Relaxed structures from a DFT study of these cases:
- Hf(NO3)4 adsorbed on a full inhibitor layer of acetic acid (bound by AcOH + NH2* → C2H3O2* + NH3; 4.3 per nm²) on amorphous Si3N4 with 4.3 NH2 and 4.3 NH per nm²
- the reaction N-H* + Hf(NO3)4 → N-Hf(NO3)3* + HNO3 at a full inhibitor layer of acetic acid (bound by AcOH + NH2* → C2H3O2* + NH3; 4.3 per nm²) on amorphous Si3N4 with 4.3 NH2 and 4.3 NH per nm²
- the reaction [C2H3O2]* + Hf(NO3)4 → NO3* + [C2H3O2]Hf(NO3)3 at a full inhibitor layer of acetic acid (bound by AcOH + NH2* → C2H3O2* + NH3; 4.3 per nm²) on amorphous Si3N4 with 4.3 NH2 and 4.3 NH per nm²
- Hf(NO3)4 adsorbed on a full inhibitor layer of acetic acid (bound by AcOH + NH2* → C2H3O2* + NH3; 4.3 per nm²), less one molecule per cell, on amorphous Si3N4 with 4.3 NH2 and 4.3 NH per nm²
- the reaction N-H* + Hf(NO3)4 → N-Hf(NO3)3* + HNO3 at a full inhibitor layer of acetic acid (bound by AcOH + NH2* → C2H3O2* + NH3; 4.3 per nm²), less one molecule per cell, on amorphous Si3N4 with 4.3 NH2 and 4.3 NH per nm²
- the reaction [C2H3O2]* + Hf(NO3)4 → NO3* + [C2H3O2]Hf(NO3)3 at a full inhibitor layer of acetic acid (bound by AcOH + NH2* → C2H3O2* + NH3; 4.3 per nm²), less one molecule per cell, on amorphous Si3N4 with 4.3 NH2 and 4.3 NH per nm²

They can include metastable forms and reference structures, such as a clean host or a free molecule. Learned potentials proposed many of the starting structures, and made any amorphous part.

A slab (C10H32HfN44O19Si31), relaxed in r2SCAN+rVV10 with the first 39 atoms held:
137
Lattice="10.7284 0 0 0.5929 10.8538 0 0 0 27.5" pbc="T T F"
H 2.188 4.547 6
H 5.754 2.33 6.18
H 10.494 4.261 6.169
H 3.997 7.335 6.398
H 6.981 8.052 6.417
H 3.483 2.948 6.589
H 6.258 10.457 6.727
H 5.228 4.859 6.786
Si 1.007 4.577 6.898
H 1.956 8.568 7.009
H 10.335 1.802 7.178
N 3.734 6.919 7.282
Si 5.192 1.868 7.478
N 3.711 2.662 7.536
N 8.811 6.255 7.483
H 2.967 10.382 7.474
N 5.474 0.144 7.553
H 8.732 0.884 7.605
H 11.187 8.916 7.608
N 0.959 6.191 7.706
Si 7.428 7.49 7.714
N 8.138 0.096 7.828
Si 4.791 5.75 7.882
Si 2.231 7.385 7.867
N 10.335 8.554 8.019
N 1.193 3.546 8.275
Si 10.277 6.88 8.401
N 3.258 10.443 8.433
Si 10.619 2.415 8.501
N 6.178 6.616 8.522
Si 6.697 0.455 8.707
N 6.376 2.136 8.839
Si 2.889 3.427 8.774
Si 9.291 9.658 8.783
Si 8.696 4.95 8.914
N 7.897 8.588 8.904
N 9.094 3.269 8.985
N 3.942 4.813 9.137
N 2.371 7.853 9.543
Si 2.263 0.796 9.611
N 0.54 1.149 9.572
Si 3.475 9.262 9.636
Si 7.49 3.037 9.841
N 9.809 5.952 9.798
N 7.268 4.742 9.88
N 3.088 2.261 9.981
N 4.967 8.637 10.026
Si 6.626 8.913 10.029
Si 6.416 6.201 10.214
N 7.105 10.524 10.33
N 9.645 10.528 10.309
Si 3.932 5.097 10.828
N 3.411 10.565 10.806
Si 10.53 0.253 10.895
Si 1.955 7.075 11.114
N 7.049 7.584 11.066
N 5.003 6.3 11.238
N 2.294 5.341 11.258
N 7.777 2.491 11.486
Si 10.021 5.749 11.473
Si 8.425 10.291 11.493
Si 3.694 2.454 11.581
N 4.678 3.8 11.621
Si 4.679 7.946 11.647
N 0.964 9.658 11.572
N 11.107 7.046 11.79
N 10.521 4.116 11.893
N 4.759 1.254 12.137
N 3.01 8.002 12.165
Si 4.38 10.707 12.247
N 10.509 1.358 12.292
Si 9.435 2.747 12.291
Si 1.473 4.245 12.337
Si 10.63 8.575 12.44
N 8.95 8.827 12.351
Si 6.454 1.691 12.506
N 2.244 2.697 12.53
N 8.679 5.985 12.501
Si 7.911 7.478 12.506
H 4.913 4.114 12.562
N 5.258 9.283 12.598
N 7.379 0.329 12.851
Si 2.101 9.375 12.862
Si 1.326 1.395 13.171
H 8.57 5.39 13.317
N 2.934 10.839 13.301
H 5.685 9.211 13.511
H 7.981 10.722 13.749
O 6.239 2.584 13.925
O 9.02 3.127 13.869
O 1.537 4.852 13.909
O 6.947 7.618 13.86
N 0.802 8.877 13.91
O 3.756 5.179 14.053
C 2.681 5.012 14.59
O 1.081 1.897 14.801
O 6.966 5.596 14.849
C 6.606 6.745 14.836
O 5.336 0.765 14.907
C 5.616 1.942 14.947
O 9.115 1.174 14.956
C 8.927 2.37 14.971
O 9.473 7.444 15.124
O 10.027 5.348 15.323
N 10.289 6.507 15.435
H 4.758 7.611 15.38
O 1.421 10.759 15.748
C 0.992 1.124 15.847
Hf 10.823 9.077 15.841
H 5.351 3.872 15.855
O 0.673 6.943 15.887
C 5.722 7.397 15.851
O 8.736 9.696 15.866
H 7.96 3.963 16.032
C 5.328 2.818 16.12
C 2.539 4.927 16.079
C 8.63 3.128 16.22
H 6.153 8.348 16.17
H 3.148 4.092 16.415
H 1.509 4.8 16.386
H 4.371 2.51 16.538
H 2.946 5.829 16.535
H 9.569 3.547 16.586
H 5.57 6.735 16.699
H 6.077 2.618 16.887
N 8.792 10.523 16.867
H 8.247 2.442 16.971
H 1.285 2.83 17.12
C 1.129 1.759 17.182
O 7.228 0.228 17.286
O 9.957 10.654 17.342
O 1.36 8.826 17.598
H 1.959 1.274 17.7
H 0.229 1.529 17.754
O 10.093 8.047 17.808
N 0.497 8.216 18.361
O 0.768 7.866 19.47

A slab (C10H33N41O10Si31), relaxed in r2SCAN+rVV10 with the first 39 atoms held:
125
Lattice="10.7284 0 0 0.5929 10.8538 0 0 0 25" pbc="T T F"
H 2.188 4.547 6
H 5.754 2.33 6.18
H 10.494 4.261 6.169
H 3.997 7.335 6.398
H 6.981 8.052 6.418
H 3.483 2.948 6.589
H 6.258 10.457 6.727
H 5.228 4.859 6.786
Si 1.007 4.577 6.898
H 1.956 8.568 7.009
H 10.335 1.802 7.179
N 3.734 6.919 7.282
Si 5.192 1.868 7.478
N 3.711 2.662 7.536
N 8.811 6.255 7.483
H 2.967 10.382 7.474
N 5.474 0.144 7.553
H 8.732 0.884 7.606
H 11.187 8.916 7.608
N 0.959 6.191 7.706
Si 7.428 7.49 7.714
N 8.138 0.096 7.828
Si 4.791 5.75 7.882
Si 2.231 7.385 7.867
N 10.335 8.554 8.019
N 1.193 3.546 8.275
Si 10.277 6.88 8.401
N 3.258 10.443 8.433
Si 10.619 2.415 8.501
N 6.178 6.616 8.522
Si 6.697 0.455 8.707
N 6.376 2.136 8.839
Si 2.889 3.427 8.774
Si 9.291 9.658 8.783
Si 8.696 4.95 8.914
N 7.897 8.588 8.904
N 9.094 3.269 8.985
N 3.942 4.813 9.137
N 2.371 7.853 9.543
Si 2.271 0.8 9.611
N 0.55 1.14 9.551
Si 3.478 9.262 9.637
Si 7.491 3.037 9.831
N 9.805 5.953 9.79
N 7.268 4.743 9.88
N 3.086 2.269 9.999
N 4.976 8.646 10.024
Si 6.634 8.922 10.032
Si 6.414 6.199 10.216
N 7.106 10.534 10.336
N 9.648 10.539 10.299
Si 3.919 5.091 10.83
N 3.421 10.568 10.808
Si 10.535 0.258 10.879
Si 1.957 7.072 11.109
N 7.021 7.595 11.087
N 4.998 6.29 11.228
N 2.285 5.336 11.277
N 7.773 2.484 11.467
Si 10.013 5.76 11.462
Si 8.432 10.333 11.496
Si 3.665 2.46 11.621
N 4.651 3.805 11.645
Si 4.702 7.94 11.634
N 0.966 9.679 11.601
N 11.102 7.059 11.757
N 10.488 4.114 11.87
N 3.032 7.998 12.141
N 4.75 1.267 12.195
N 10.495 1.363 12.238
Si 9.424 2.746 12.262
Si 1.433 4.24 12.346
N 8.96 8.865 12.323
Si 4.383 10.708 12.255
Si 10.634 8.58 12.436
Si 6.454 1.733 12.512
N 8.679 6.012 12.485
Si 7.936 7.514 12.494
N 2.216 2.706 12.568
H 4.902 4.123 12.578
N 5.271 9.279 12.609
Si 2.138 9.364 12.839
N 7.392 0.375 12.874
Si 1.275 1.386 13.184
N 2.944 10.84 13.308
H 8.695 5.499 13.373
H 5.559 9.144 13.569
H 7.903 10.713 13.737
O 6.261 2.772 13.824
O 9.046 2.795 13.878
O 1.292 4.94 13.876
O 7.018 7.562 13.908
N 0.858 8.831 13.871
O 3.483 5.303 14.2
C 2.337 5.372 14.592
H 0.892 8.183 14.642
O 0.783 1.691 14.732
C 5.773 2.282 14.992
C 8.823 3.511 14.968
O 8.58 4.699 14.97
C 7.646 7.575 15.11
O 5.633 1.094 15.184
O 8.843 7.683 15.214
H 4.58 3.913 15.58
C 1.59 1.727 15.828
C 1.934 5.93 15.923
H 0.892 6.245 15.93
H 8.705 1.646 16.034
C 5.445 3.365 15.962
H 6.268 4.078 16.017
H 5.972 6.655 16.046
H 2.485 10.511 16.037
O 2.253 2.695 16.096
C 8.91 2.697 16.224
H 2.601 6.745 16.198
C 6.673 7.467 16.24
H 6.093 8.392 16.299
C 1.503 0.479 16.643
H 9.932 2.786 16.598
H 2.053 5.127 16.653
H 0.458 0.246 16.852
H 5.21 2.94 16.933
H 8.243 3.105 16.979
H 7.204 7.312 17.174
H 2.075 0.581 17.561

A slab (C10H33HfN45O22Si31), relaxed in r2SCAN+rVV10 with the first 39 atoms held:
142
Lattice="10.7284 0 0 0.5929 10.8538 0 0 0 27.5" pbc="T T F"
H 2.188 4.547 6
H 5.754 2.33 6.18
H 10.494 4.261 6.169
H 3.997 7.335 6.398
H 6.981 8.052 6.417
H 3.483 2.948 6.589
H 6.258 10.457 6.727
H 5.228 4.859 6.786
Si 1.007 4.577 6.898
H 1.956 8.568 7.009
H 10.335 1.802 7.178
N 3.734 6.919 7.282
Si 5.192 1.868 7.478
N 3.711 2.662 7.536
N 8.811 6.255 7.483
H 2.967 10.382 7.474
N 5.474 0.144 7.553
H 8.732 0.884 7.605
H 11.187 8.916 7.608
N 0.959 6.191 7.706
Si 7.428 7.49 7.714
N 8.138 0.096 7.828
Si 4.791 5.75 7.882
Si 2.231 7.385 7.867
N 10.335 8.554 8.019
N 1.193 3.546 8.275
Si 10.277 6.88 8.401
N 3.258 10.443 8.433
Si 10.619 2.415 8.501
N 6.178 6.616 8.522
Si 6.697 0.455 8.707
N 6.376 2.136 8.839
Si 2.889 3.427 8.774
Si 9.291 9.658 8.783
Si 8.696 4.95 8.914
N 7.897 8.588 8.904
N 9.094 3.269 8.985
N 3.942 4.813 9.137
N 2.371 7.853 9.543
N 0.554 1.123 9.527
Si 2.277 0.8 9.61
Si 3.482 9.264 9.645
Si 7.486 3.045 9.835
N 9.793 5.958 9.788
N 7.266 4.748 9.878
N 3.09 2.268 9.995
N 4.98 8.648 10.032
Si 6.637 8.926 10.04
Si 6.413 6.208 10.22
N 7.113 10.538 10.341
N 9.649 10.512 10.289
Si 10.544 0.213 10.839
Si 3.93 5.099 10.829
N 3.418 10.574 10.82
Si 1.961 7.082 11.111
N 7.029 7.598 11.105
N 4.999 6.303 11.234
N 2.299 5.349 11.273
N 7.79 2.516 11.482
Si 10.012 5.758 11.451
Si 8.44 10.312 11.5
Si 3.678 2.468 11.612
N 4.671 3.808 11.632
N 0.964 9.658 11.607
Si 4.697 7.956 11.653
N 10.504 4.119 11.842
N 11.103 7.038 11.75
N 3.029 8.013 12.144
N 4.747 1.28 12.213
N 10.492 1.348 12.158
Si 9.457 2.731 12.174
Si 1.451 4.267 12.339
N 8.979 8.849 12.324
Si 4.358 10.733 12.29
Si 10.643 8.552 12.443
Si 6.458 1.728 12.538
N 2.218 2.722 12.542
N 8.668 5.99 12.496
Si 7.94 7.517 12.52
H 4.907 4.119 12.573
N 5.231 9.3 12.637
N 7.366 0.345 12.853
Si 2.121 9.373 12.87
Si 1.238 1.432 13.119
N 2.28 0.042 13.322
H 8.8 5.552 13.4
H 5.665 9.201 13.544
H 7.593 0.021 13.784
O 6.34 2.772 13.843
O 9.25 2.883 13.889
O 1.317 4.903 13.894
N 0.865 8.77 13.862
O 7.081 7.669 13.957
O 3.538 5.064 14.173
O 0.548 2.102 14.548
C 2.426 5.113 14.65
H 0.898 8.186 14.682
C 10.117 2.591 14.796
O 9.176 0.211 15.001
C 5.875 2.26 15.023
O 8.969 7.441 15.146
C 7.8 7.753 15.119
O 5.665 1.078 15.152
H 5.913 4.288 15.745
O 0.865 10.558 16.043
N 10.382 10.621 15.982
C 5.67 3.286 16.085
C 2.105 5.352 16.082
H 6.878 9.362 16.116
C 9.795 2.957 16.183
H 1.211 5.962 16.198
H 9.819 4.052 16.254
H 6.006 7.835 16.266
C 7.001 8.282 16.256
H 8.779 2.642 16.42
H 4.626 3.24 16.4
H 1.897 4.383 16.552
H 2.949 5.807 16.593
H 10.527 2.544 16.877
H 6.262 3.01 16.961
O 9.651 10.214 16.984
H 7.521 8.114 17.196
O 1.78 2.005 17.56
H 3.694 0.313 17.702
H 3.064 9.857 17.689
C 1.684 0.924 18.101
O 10.563 6.503 18.094
O 0.744 8.488 18.207
C 3.39 10.778 18.178
N 10.516 7.659 18.401
O 0.551 0.533 18.686
O 8.591 1.335 18.812
O 6.406 1.404 18.828
N 7.432 0.797 18.944
O 9.483 8.195 18.953
Hf 10.313 10.249 19.046
O 8.077 10.393 19.196
H 3.595 10.529 19.221
O 0.645 9.327 20.756
O 9.46 0.126 21.108
N 10.88 10.136 21.634
O 11.158 10.112 22.787

A slab (C8H30N42O11Si31), relaxed in r2SCAN+rVV10 with the first 39 atoms held:
122
Lattice="10.7284 0 0 0.5929 10.8538 0 0 0 27.5" pbc="T T F"
H 2.188 4.547 6
H 5.754 2.33 6.18
H 10.494 4.261 6.169
H 3.997 7.335 6.398
H 6.981 8.052 6.417
H 3.483 2.948 6.589
H 6.258 10.457 6.727
H 5.228 4.859 6.786
Si 1.007 4.577 6.898
H 1.956 8.568 7.009
H 10.335 1.802 7.178
N 3.734 6.919 7.282
Si 5.192 1.868 7.478
N 3.711 2.662 7.536
N 8.811 6.255 7.483
H 2.967 10.382 7.474
N 5.474 0.144 7.553
H 8.732 0.884 7.605
H 11.187 8.916 7.608
N 0.959 6.191 7.706
Si 7.428 7.49 7.714
N 8.138 0.096 7.828
Si 4.791 5.75 7.882
Si 2.231 7.385 7.867
N 10.335 8.554 8.019
N 1.193 3.546 8.275
Si 10.277 6.88 8.401
N 3.258 10.443 8.433
Si 10.619 2.415 8.501
N 6.178 6.616 8.522
Si 6.697 0.455 8.707
N 6.376 2.136 8.839
Si 2.889 3.427 8.774
Si 9.291 9.658 8.783
Si 8.696 4.95 8.914
N 7.897 8.588 8.904
N 9.094 3.269 8.985
N 3.942 4.813 9.137
N 2.371 7.853 9.543
Si 2.262 0.798 9.623
N 0.535 1.142 9.57
Si 3.492 9.259 9.627
Si 7.489 3.041 9.82
N 9.798 5.955 9.786
N 7.267 4.744 9.877
N 3.049 2.285 10.029
N 4.985 8.625 10.015
Si 6.64 8.918 10.038
Si 6.417 6.201 10.211
N 7.107 10.533 10.342
N 9.646 10.514 10.316
Si 3.923 5.09 10.831
N 3.441 10.554 10.788
Si 10.526 0.263 10.905
Si 1.963 7.073 11.104
N 7.063 7.578 11.071
N 5.009 6.289 11.236
N 2.29 5.337 11.269
Si 10.032 5.761 11.447
N 7.779 2.5 11.45
Si 8.428 10.327 11.516
Si 4.69 7.942 11.633
N 0.969 9.691 11.62
Si 3.619 2.458 11.671
N 4.617 3.802 11.667
N 11.1 7.069 11.726
N 10.516 4.123 11.839
N 3.03 7.996 12.146
N 4.748 1.279 12.199
Si 9.427 2.757 12.193
Si 4.384 10.718 12.241
N 10.452 1.362 12.276
Si 1.448 4.244 12.358
Si 10.648 8.577 12.432
N 8.961 8.861 12.382
Si 6.443 1.75 12.5
N 8.708 6.008 12.507
Si 7.937 7.504 12.497
H 4.88 4.125 12.594
N 5.28 9.284 12.581
N 2.191 2.697 12.671
N 7.375 0.39 12.867
Si 2.153 9.386 12.852
N 2.369 0.018 13.256
Si 1.169 1.389 13.37
H 8.739 5.511 13.388
H 5.609 9.172 13.53
O 6.288 2.831 13.777
O 9.003 3.117 13.821
O 1.343 5.113 13.826
H 8.007 10.821 13.782
O 6.96 7.567 13.867
N 0.873 8.787 13.864
O 3.547 5.273 14.215
O 0.378 2.786 14.494
C 2.395 5.461 14.558
H 0.953 8.139 14.631
C 9.919 3.09 14.74
O 0.857 0.524 14.947
C 5.939 2.378 15.004
O 9.385 0.682 15.124
C 7.096 6.965 15.06
O 5.816 1.202 15.252
O 8.064 6.301 15.359
H 5.037 6.755 15.456
N 10.438 0.296 15.612
H 4.87 4.085 15.634
C 2.027 6.084 15.875
C 5.911 7.206 15.936
C 5.729 3.498 15.97
H 6.589 4.17 15.955
H 0.956 6.247 15.971
H 2.568 7.022 16.003
H 5.726 8.278 16.029
C 9.52 3.531 16.097
H 9.179 4.567 16.058
H 8.679 2.92 16.427
O 11.155 10.532 16.642
H 2.358 5.413 16.671
H 10.354 3.421 16.785
H 6.069 6.766 16.917
H 5.557 3.105 16.968

A molecule (C2H3HfN3O11), relaxed in r2SCAN+rVV10:
20
C2H3HfN3O11
C 2.113 0.736 -2.274
C 1.767 -0.62 -1.746
O 0.923 -0.563 -0.671
O 2.152 -1.67 -2.165
H 2.572 1.332 -1.484
H 1.202 1.255 -2.577
H 2.791 0.644 -3.117
Hf -0.453 -0.294 0.624
O 0.461 -0.673 2.542
N 0.952 0.527 2.689
O 1.584 0.862 3.631
O 0.664 1.293 1.692
O -2.201 0.74 1.51
N -2.247 1.627 0.571
O -3.043 2.502 0.522
O -1.316 1.455 -0.322
O -2.01 -1.27 -0.596
N -2.021 -2.339 0.127
O -2.709 -3.278 -0.077
O -1.181 -2.264 1.122

A slab (C8H32HfN46O20Si31), relaxed in r2SCAN+rVV10 with the first 39 atoms held:
138
Lattice="10.7284 0 0 0.5929 10.8538 0 0 0 27.5" pbc="T T F"
H 2.188 4.547 6
H 5.754 2.33 6.18
H 10.494 4.261 6.169
H 3.997 7.335 6.398
H 6.981 8.052 6.417
H 3.483 2.948 6.589
H 6.258 10.457 6.727
H 5.228 4.859 6.786
Si 1.007 4.577 6.898
H 1.956 8.568 7.009
H 10.335 1.802 7.178
N 3.734 6.919 7.282
Si 5.192 1.868 7.478
N 3.711 2.662 7.536
N 8.811 6.255 7.483
H 2.967 10.382 7.474
N 5.474 0.144 7.553
H 8.732 0.884 7.605
H 11.187 8.916 7.608
N 0.959 6.191 7.706
Si 7.428 7.49 7.714
N 8.138 0.096 7.828
Si 4.791 5.75 7.882
Si 2.231 7.385 7.867
N 10.335 8.554 8.019
N 1.193 3.546 8.275
Si 10.277 6.88 8.401
N 3.258 10.443 8.433
Si 10.619 2.415 8.501
N 6.178 6.616 8.522
Si 6.697 0.455 8.707
N 6.376 2.136 8.839
Si 2.889 3.427 8.774
Si 9.291 9.658 8.783
Si 8.696 4.95 8.914
N 7.897 8.588 8.904
N 9.094 3.269 8.985
N 3.942 4.813 9.137
N 2.371 7.853 9.543
Si 2.252 0.798 9.613
N 0.538 1.141 9.582
Si 3.472 9.272 9.644
Si 7.489 3.032 9.841
N 9.797 5.956 9.785
N 7.272 4.743 9.892
N 3.093 2.255 9.976
Si 6.633 8.915 10.039
N 4.969 8.661 10.064
Si 6.408 6.196 10.213
N 7.127 10.526 10.332
N 9.699 10.486 10.321
Si 3.937 5.083 10.831
N 3.37 10.561 10.815
Si 10.551 0.266 10.959
Si 1.968 7.068 11.092
N 7.039 7.576 11.079
N 4.996 6.3 11.234
N 2.302 5.343 11.252
Si 10.033 5.752 11.448
N 7.755 2.459 11.462
Si 8.448 10.331 11.487
Si 3.677 2.445 11.589
N 4.685 3.78 11.607
N 11.104 7.068 11.697
Si 4.655 7.942 11.665
N 10.537 4.137 11.84
N 0.947 9.729 11.847
N 4.729 1.229 12.156
N 2.989 7.974 12.177
N 10.475 1.409 12.282
Si 9.406 2.802 12.314
Si 1.468 4.243 12.316
N 8.945 8.848 12.316
Si 4.319 10.701 12.273
Si 10.606 8.543 12.4
Si 6.428 1.695 12.486
N 2.23 2.707 12.517
N 8.742 6.036 12.541
Si 7.94 7.498 12.479
H 4.91 4.084 12.554
N 5.231 9.27 12.653
N 7.402 0.363 12.868
Si 2.154 9.278 13.087
Si 1.278 1.433 13.197
H 8.566 5.283 13.213
N 2.293 0.014 13.328
H 5.27 9.119 13.656
H 7.818 10.664 13.694
O 6.225 2.665 13.845
N 8.964 3.381 13.863
O 1.482 4.886 13.896
O 7.047 7.576 13.948
O 3.719 5.102 13.995
N 0.744 8.46 13.98
H 1.026 7.483 14.104
H 8.318 2.845 14.422
H 9.767 3.615 14.436
C 2.648 5.051 14.56
O 0.761 1.885 14.723
O 3.234 8.747 14.784
C 5.795 2.075 15
O 5.615 0.883 15.082
C 7.555 8.028 15.065
O 8.721 8.446 15.098
O 10.152 10.748 15.126
O 2.797 2.092 15.646
H 5.124 3.945 15.727
O 10.422 6.613 15.692
C 1.597 2.065 15.77
N 3.012 9.487 15.808
O 1.846 10.01 15.931
C 2.516 5.167 16.041
H 5.618 8.032 15.952
N 8.823 0.308 16.095
O 8.336 1.397 16.143
C 5.656 3.07 16.099
Hf 10.661 8.813 16.083
C 6.663 7.993 16.249
H 6.656 3.393 16.398
H 1.484 5.129 16.375
H 2.977 6.097 16.367
H 3.076 4.344 16.483
O 3.869 9.693 16.621
N 9.759 6.374 16.765
H 6.836 7.048 16.774
H 5.144 2.619 16.943
H 10.7 2.842 16.937
H 6.909 8.806 16.929
O 9.274 10.286 17.021
C 0.859 2.221 17.062
O 9.358 5.283 17.056
O 1.531 7.727 17.208
H 0.535 1.231 17.394
O 9.563 7.42 17.479
H 1.519 2.634 17.82
O 0.584 9.382 18.174
N 1.466 8.465 18.276
O 2.151 8.284 19.231

A slab (C8H32HfN46O20Si31), relaxed in r2SCAN+rVV10 with the first 39 atoms held:
138
Lattice="10.7284 0 0 0.5929 10.8538 0 0 0 27.5" pbc="T T F"
H 2.188 4.547 6
H 5.754 2.33 6.18
H 10.494 4.261 6.169
H 3.997 7.335 6.398
H 6.981 8.052 6.417
H 3.483 2.948 6.589
H 6.258 10.457 6.727
H 5.228 4.859 6.786
Si 1.007 4.577 6.898
H 1.956 8.568 7.009
H 10.335 1.802 7.178
N 3.734 6.919 7.282
Si 5.192 1.868 7.478
N 3.711 2.662 7.536
N 8.811 6.255 7.483
H 2.967 10.382 7.474
N 5.474 0.144 7.553
H 8.732 0.884 7.605
H 11.187 8.916 7.608
N 0.959 6.191 7.706
Si 7.428 7.49 7.714
N 8.138 0.096 7.828
Si 4.791 5.75 7.882
Si 2.231 7.385 7.867
N 10.335 8.554 8.019
N 1.193 3.546 8.275
Si 10.277 6.88 8.401
N 3.258 10.443 8.433
Si 10.619 2.415 8.501
N 6.178 6.616 8.522
Si 6.697 0.455 8.707
N 6.376 2.136 8.839
Si 2.889 3.427 8.774
Si 9.291 9.658 8.783
Si 8.696 4.95 8.914
N 7.897 8.588 8.904
N 9.094 3.269 8.985
N 3.942 4.813 9.137
N 2.371 7.853 9.543
Si 2.263 0.797 9.615
N 0.543 1.145 9.568
Si 3.477 9.263 9.641
Si 7.494 3.033 9.835
N 9.803 5.957 9.78
N 7.27 4.74 9.883
N 3.086 2.265 9.994
N 4.977 8.65 10.036
Si 6.637 8.918 10.037
Si 6.42 6.199 10.216
N 7.105 10.531 10.342
N 9.646 10.53 10.31
Si 3.933 5.088 10.829
N 3.409 10.567 10.815
Si 10.525 0.264 10.9
Si 1.962 7.068 11.103
N 7.03 7.591 11.091
N 5.006 6.289 11.232
N 2.304 5.34 11.278
Si 10.029 5.748 11.442
N 7.766 2.461 11.461
Si 8.43 10.327 11.505
Si 3.669 2.451 11.612
N 4.66 3.793 11.639
Si 4.7 7.939 11.641
N 0.955 9.683 11.623
N 11.104 7.053 11.738
N 10.528 4.107 11.796
N 3.029 7.992 12.137
N 4.739 1.253 12.193
N 10.476 1.366 12.277
Si 9.414 2.789 12.296
Si 1.441 4.238 12.317
N 8.953 8.852 12.344
Si 4.369 10.697 12.267
Si 10.628 8.561 12.429
Si 6.443 1.721 12.492
N 8.696 5.997 12.471
Si 7.934 7.492 12.508
N 2.217 2.7 12.555
H 4.9 4.106 12.578
N 5.266 9.272 12.632
N 7.398 0.378 12.894
Si 2.132 9.341 12.853
Si 1.283 1.392 13.168
H 8.605 5.316 13.223
N 2.917 10.831 13.323
H 5.397 9.103 13.624
H 7.781 10.665 13.704
O 6.267 2.761 13.808
N 9.021 3.325 13.873
O 1.298 4.892 13.876
O 7.015 7.533 13.92
N 0.848 8.782 13.871
O 3.504 5.095 14.233
H 8.255 2.958 14.408
H 9.79 3.636 14.451
C 2.366 5.173 14.645
H 0.928 8.102 14.613
O 0.902 1.819 14.753
C 5.86 2.264 15.013
C 7.658 7.489 15.116
H 9.269 0.981 15.212
O 5.674 1.083 15.185
O 8.864 7.433 15.188
O 3.629 8.413 15.198
H 10.736 10.31 15.212
H 4.96 4.047 15.702
C 9.995 0.395 15.774
C 0.58 1.066 15.784
C 5.724 3.34 16.035
C 1.984 5.543 16.042
H 6.659 3.902 16.103
H 1.121 6.21 16.052
H 5.871 6.876 16.107
N 3.369 9.136 16.126
C 6.718 7.544 16.274
H 6.313 8.558 16.345
H 1.689 4.63 16.568
H 2.826 5.989 16.565
O 4.221 9.942 16.64
O 1.402 0.974 16.699
O 2.222 9.167 16.688
H 9.663 0.154 16.78
H 5.459 2.914 16.997
H 7.241 7.301 17.194
O 3.68 1.481 17.976
Hf 2.889 10.623 18.294
N 2.971 2.318 18.645
O 3.217 3.483 18.718
O 0.775 10.319 18.725
O 3.5 8.551 18.869
O 1.96 1.764 19.219
N 4.54 8.939 19.528
O 4.681 10.221 19.509
N 0.904 10.178 20.017
O 5.293 8.197 20.071
O 2.124 10.262 20.386
O 10.712 9.997 20.744
